Relaxed surfaces of Ni3Co4Sn7 (P6/mmm)

Miller indices refer to the conventional cell with roughly a = 5.2 Å, c = 30.0 Å. A slab's termination, or an adsorbate's site, needn't be the most stable one. Unless it was free, the lattice is the bulk crystal's, which may come from another functional.

A (0001) slab with H added as an adsorbate (Co12HNi9Sn21), relaxed in r2SCAN with the first 36 atoms held:
43
Lattice="5.2404 0 0 -2.6202 4.5383 0 0 0 41.7789" pbc="T T F"
Sn 2.62 1.513 5.84
Sn 0 3.026 5.84
Sn 0 0 7.924
Co 2.62 0 7.983
Co -1.31 2.269 7.983
Co 1.31 2.269 7.983
Sn 2.62 1.513 10.055
Sn 0 3.026 10.055
Sn 0 0 12.217
Ni 2.62 0 12.217
Ni -1.31 2.269 12.217
Ni 1.31 2.269 12.217
Sn 2.62 1.513 14.38
Sn 0 3.026 14.38
Sn 0 0 16.462
Co 2.62 0 16.462
Co -1.31 2.269 16.462
Co 1.31 2.269 16.462
Sn 2.62 1.513 18.545
Sn 0 3.026 18.545
Sn 0 0 20.703
Ni 2.62 0 20.706
Ni -1.31 2.269 20.706
Ni 1.31 2.269 20.706
Sn 2.62 1.513 22.866
Sn 0 3.026 22.866
Sn 0 0 24.945
Co 2.62 0 24.948
Co -1.31 2.269 24.948
Co 1.31 2.269 24.948
Sn 2.62 1.513 27.046
Sn 0 3.026 27.046
Sn 0 0 29.148
Co 2.62 0 29.144
Co -1.31 2.269 29.144
Co 1.31 2.269 29.144
Sn 2.62 1.513 31.2
Sn 0 3.026 31.239
Ni 2.62 0.012 33.325
Ni 1.32 2.263 33.325
Ni 3.92 2.263 33.325
Sn 0 0 33.69
H 2.62 1.513 34.102

A (0001) slab with S added as an adsorbate (Co12Ni9SSn21), relaxed in r2SCAN with the first 36 atoms held:
43
Lattice="5.2404 0 0 -2.6202 4.5383 0 0 0 41.7789" pbc="T T F"
Sn 2.62 1.513 5.84
Sn 0 3.026 5.84
Sn 0 0 7.924
Co 2.62 0 7.983
Co -1.31 2.269 7.983
Co 1.31 2.269 7.983
Sn 2.62 1.513 10.055
Sn 0 3.026 10.055
Sn 0 0 12.217
Ni 2.62 0 12.217
Ni -1.31 2.269 12.217
Ni 1.31 2.269 12.217
Sn 2.62 1.513 14.38
Sn 0 3.026 14.38
Sn 0 0 16.462
Co 2.62 0 16.462
Co -1.31 2.269 16.462
Co 1.31 2.269 16.462
Sn 2.62 1.513 18.545
Sn 0 3.026 18.545
Sn 0 0 20.703
Ni 2.62 0 20.706
Ni -1.31 2.269 20.706
Ni 1.31 2.269 20.706
Sn 2.62 1.513 22.866
Sn 0 3.026 22.866
Sn 0 0 24.945
Co 2.62 0 24.948
Co -1.31 2.269 24.948
Co 1.31 2.269 24.948
Sn 2.62 1.513 27.046
Sn 0 3.026 27.046
Sn 0 0 29.148
Co 2.62 0 29.144
Co -1.31 2.269 29.144
Co 1.31 2.269 29.144
Sn 2.62 1.513 31.248
Sn 0 3.025 31.208
Ni -1.306 2.272 33.357
Ni 1.306 2.272 33.357
Ni 0 4.533 33.357
Sn 0 0 33.556
S 0 3.026 34.944
